Relaxed structures: P41212 SiO2(100) on P21/c HfO2(10-1)

1 cell of SiO2(100) on 1 of HfO2(10-1), with [010] along [010]; the film is strained by +4.4% and −2.2% in the plane and +0.0% along its normal. The learned potential PET-MAD placed the film on the substrate, for up to three pairs of terminations. DFT then relaxed up to 6 Å on each side of the interface, with the rest of the substrate held and the rest of the film rigid, and the same atoms of each slab alone.

The interface (20 Hf, 72 O and 16 Si atoms), relaxed in r2SCAN+rVV10:
108
Lattice="5.1704 0 0 0 6.7011 0 0 0 56" pbc="T T F"
O 4.761 5.865 7.412
Hf 4.998 0.942 8.349
O 3.947 2.889 8.319
O 1.231 2.549 8.533
Hf 0.091 4.399 8.727
O 0.968 6.367 9.371
O 3.497 0.722 9.579
Hf 2.743 2.687 10.018
O 3.851 4.677 10.222
O 1.332 4.205 10.56
Hf 2.378 6.146 10.772
O 1.713 1.393 11.3
O 4.292 2.514 11.493
Hf 4.954 4.398 12.136
O 3.93 6.389 12.289
O 1.254 5.922 12.558
Hf 0.209 1.22 12.664
O 0.848 3.136 13.329
O 3.433 4.235 13.491
Hf 2.799 6.173 14.126
O 3.837 1.446 14.266
O 1.334 0.967 14.528
Hf 2.371 2.941 14.669
O 1.737 4.879 15.303
O 4.323 5.977 15.466
Hf 4.956 1.214 16.1
O 3.919 3.188 16.24
O 1.252 2.709 16.503
Hf 0.214 4.683 16.643
O 0.848 6.621 17.277
O 3.433 1.018 17.44
Hf 2.799 2.956 18.075
O 3.837 4.93 18.215
O 1.334 4.452 18.477
Hf 2.371 6.426 18.617
O 1.737 1.662 19.252
O 4.323 2.761 19.415
Hf 4.956 4.698 20.049
O 3.919 6.673 20.189
O 1.252 6.194 20.452
Hf 0.214 1.467 20.592
O 0.848 3.404 21.226
O 3.433 4.503 21.389
Hf 2.806 6.438 22.035
O 3.829 1.709 22.17
O 1.323 1.23 22.433
Hf 2.365 3.203 22.56
O 1.765 5.141 23.22
O 4.328 6.263 23.393
Hf 4.951 1.465 24.029
O 3.981 3.433 24.108
O 1.291 2.94 24.428
Hf 0.242 4.948 24.592
O 0.886 0.228 25.212
O 3.438 1.33 25.483
Hf 2.881 3.37 25.907
O 3.878 5.176 26.004
O 1.404 4.682 26.304
Hf 2.42 6.509 26.434
O 3.575 2.952 27.672
O 1.985 0.254 28.269
Si 3.927 2.66 29.209
O 5.133 1.577 29.289
Si 1.456 1.031 29.597
O 2.545 2.184 29.912
O 4.4 3.992 29.99
O 1.377 0.13 30.921
Si 4.469 4.274 31.582
O 3.413 5.456 31.919
O 0.837 4.567 31.972
Si 1.844 5.822 32.084
O 4.049 2.961 32.417
O 1.64 6.407 33.568
Si 3.893 2.589 33.978
O 2.36 2.125 34.194
O 4.946 1.41 34.318
Si 1.309 0.945 34.535
O 4.198 3.87 34.911
O 1.497 0.522 36.08
Si 4.387 4.297 36.454
O 0.749 4.76 36.672
O 3.334 5.475 36.794
Si 1.8 5.94 37.012
O 4.082 3.014 37.387
O 1.615 6.364 38.557
Si 3.893 2.589 38.93
O 2.36 2.125 39.147
O 4.946 1.41 39.271
Si 1.309 0.945 39.487
O 4.198 3.87 39.864
O 1.497 0.522 41.032
Si 4.387 4.297 41.407
O 0.749 4.76 41.625
O 3.334 5.475 41.747
Si 1.8 5.94 41.965
O 4.082 3.014 42.339
O 1.581 6.329 43.524
Si 3.846 2.52 43.842
O 2.306 2.098 43.981
O 4.908 1.377 44.237
Si 1.292 0.927 44.448
O 4.057 3.787 44.858
O 1.55 0.616 45.988
Si 4.402 4.752 46.042
O 0.748 4.894 46.359
O 3.259 5.524 46.735
Si 1.706 6.124 47.116
O 1.397 6.36 48.575

The strained slab of P41212 SiO2(100) alone (32 O and 16 Si atoms), relaxed in r2SCAN+rVV10:
48
Lattice="5.1704 0 0 0 6.7011 0 0 0 34.56" pbc="T T F"
O 4.193 3.008 6.687
Si 3.893 2.761 8.141
O 2.342 2.202 8.598
O 4.839 1.533 8.924
Si 1.187 1.383 9.201
O 4.106 3.953 9.281
O 1.577 0.368 10.346
Si 3.853 4.27 10.809
O 2.298 4.678 11.068
O 4.885 5.44 11.282
Si 1.262 5.856 11.398
O 4.131 2.974 11.751
O 1.589 6.372 12.891
Si 3.903 2.579 13.297
O 2.369 2.115 13.514
O 4.955 1.4 13.637
Si 1.318 0.935 13.854
O 4.208 3.861 14.231
O 1.506 0.512 15.399
Si 4.396 4.287 15.774
O 0.759 4.75 15.992
O 3.343 5.465 16.113
Si 1.81 5.93 16.332
O 4.091 3.005 16.706
O 1.624 6.354 17.877
Si 3.903 2.579 18.25
O 2.369 2.115 18.466
O 4.955 1.4 18.59
Si 1.318 0.935 18.807
O 4.208 3.861 19.183
O 1.506 0.512 20.352
Si 4.396 4.287 20.727
O 0.759 4.75 20.945
O 3.343 5.465 21.066
Si 1.81 5.93 21.285
O 4.091 3.005 21.659
O 1.591 6.32 22.843
Si 3.855 2.51 23.161
O 2.316 2.088 23.301
O 4.917 1.367 23.557
Si 1.301 0.917 23.768
O 4.066 3.777 24.178
O 1.56 0.606 25.308
Si 4.411 4.743 25.362
O 0.757 4.884 25.678
O 3.269 5.514 26.054
Si 1.715 6.114 26.435
O 1.406 6.35 27.894

The interface (20 Hf, 72 O and 16 Si atoms), relaxed in r2SCAN+rVV10:
108
Lattice="5.1704 0 0 0 6.7011 0 0 0 53.76" pbc="T T F"
O 4.761 5.865 7.145
Hf 4.998 0.942 8.082
O 3.947 2.889 8.052
O 1.231 2.549 8.265
Hf 0.091 4.399 8.46
O 0.968 6.367 9.104
O 3.497 0.722 9.312
Hf 2.743 2.687 9.751
O 3.851 4.677 9.955
O 1.332 4.205 10.292
Hf 2.378 6.146 10.505
O 1.713 1.393 11.032
O 4.292 2.514 11.225
Hf 4.954 4.398 11.869
O 3.93 6.389 12.021
O 1.254 5.922 12.29
Hf 0.209 1.22 12.397
O 0.848 3.136 13.061
O 3.433 4.235 13.224
Hf 2.799 6.173 13.858
O 3.837 1.446 13.998
O 1.334 0.967 14.261
Hf 2.371 2.941 14.401
O 1.737 4.879 15.036
O 4.323 5.977 15.198
Hf 4.956 1.214 15.833
O 3.919 3.188 15.973
O 1.252 2.709 16.235
Hf 0.214 4.683 16.376
O 0.848 6.621 17.01
O 3.433 1.018 17.173
Hf 2.799 2.956 17.807
O 3.837 4.93 17.947
O 1.334 4.452 18.21
Hf 2.371 6.426 18.35
O 1.737 1.662 18.985
O 4.323 2.761 19.147
Hf 4.956 4.698 19.782
O 3.919 6.673 19.922
O 1.252 6.194 20.184
Hf 0.214 1.467 20.325
O 0.848 3.404 20.959
O 3.433 4.503 21.122
Hf 2.788 6.435 21.775
O 3.832 1.691 21.897
O 1.323 1.236 22.175
Hf 2.379 3.212 22.283
O 1.714 5.128 22.928
O 4.256 6.27 23.201
Hf 4.958 1.456 23.773
O 3.945 3.393 23.845
O 1.288 2.967 24.176
Hf 0.216 4.977 24.374
O 0.936 0.228 24.917
O 3.584 1.333 25.331
Hf 2.707 3.278 25.622
O 3.826 5.032 25.779
O 1.377 4.752 26.079
Hf 2.509 6.526 26.249
O 1.834 2.118 27.095
O 3.165 6.426 28.098
Si 1.43 2.117 28.68
O 0.218 1.032 28.812
Si 3.867 0.616 29.241
O 0.888 3.481 29.363
O 2.844 1.863 29.451
O 3.963 6.584 30.66
Si 0.846 3.795 30.965
O 4.489 4.155 31.33
O 1.926 4.964 31.268
Si 3.462 5.366 31.58
O 1.197 2.493 31.858
O 3.577 5.827 33.116
Si 1.333 2.087 33.423
O 2.867 1.623 33.639
O 0.281 0.908 33.763
Si 3.918 0.443 33.98
O 1.029 3.369 34.356
O 3.73 0.02 35.525
Si 0.84 3.795 35.899
O 4.478 4.258 36.117
O 1.894 4.973 36.239
Si 3.426 5.438 36.457
O 1.145 2.512 36.831
O 3.612 5.862 38.002
Si 1.333 2.087 38.375
O 2.867 1.623 38.592
O 0.281 0.908 38.716
Si 3.918 0.443 38.932
O 1.029 3.369 39.309
O 3.73 0.02 40.477
Si 0.84 3.795 40.852
O 4.478 4.258 41.07
O 1.894 4.973 41.191
Si 3.426 5.438 41.41
O 1.145 2.512 41.784
O 3.585 5.858 42.967
Si 1.288 2.13 43.347
O 0.232 0.94 43.64
O 2.813 1.627 43.598
Si 3.89 0.471 43.865
O 0.972 3.439 44.236
O 3.747 6.603 45.402
Si 0.922 3.453 45.901
Si 3.423 5.152 45.912
O 4.581 4.158 46.213
O 1.935 4.794 46.208
O 1.231 2.143 46.612

The strained slab of P41212 SiO2(100) alone (32 O and 16 Si atoms), relaxed in r2SCAN+rVV10:
48
Lattice="5.1704 0 0 0 6.7011 0 0 0 32" pbc="T T F"
O 2.818 1.25 6.803
O 0.306 1.081 7.82
Si 1.735 1.881 7.912
Si 3.887 0.853 8.039
O 1.211 3.413 8.077
O 3.764 6.066 8.628
O 2.931 1.701 9.078
Si 0.813 3.813 9.619
O 4.426 4.082 9.896
Si 3.407 5.323 10.025
O 1.819 4.995 10.053
O 1.059 2.491 10.502
O 3.684 5.985 11.471
Si 1.334 2.085 12.019
O 2.867 1.621 12.236
O 0.281 0.906 12.359
Si 3.918 0.441 12.576
O 1.029 3.366 12.952
O 3.731 0.018 14.121
Si 0.841 3.792 14.496
O 4.478 4.256 14.714
O 1.894 4.971 14.835
Si 3.427 5.436 15.054
O 1.145 2.51 15.428
O 3.612 5.86 16.598
Si 1.334 2.085 16.972
O 2.867 1.621 17.188
O 0.281 0.906 17.312
Si 3.918 0.441 17.529
O 1.029 3.366 17.905
O 3.731 0.018 19.074
Si 0.841 3.792 19.448
O 4.478 4.256 19.666
O 1.894 4.971 19.788
Si 3.427 5.436 20.006
O 1.145 2.51 20.381
O 3.586 5.855 21.564
Si 1.288 2.128 21.944
O 0.232 0.937 22.236
O 2.814 1.625 22.195
Si 3.891 0.469 22.462
O 0.972 3.437 22.833
O 3.747 6.6 23.999
Si 0.922 3.451 24.498
Si 3.423 5.15 24.508
O 4.581 4.156 24.809
O 1.935 4.792 24.804
O 1.231 2.14 25.208
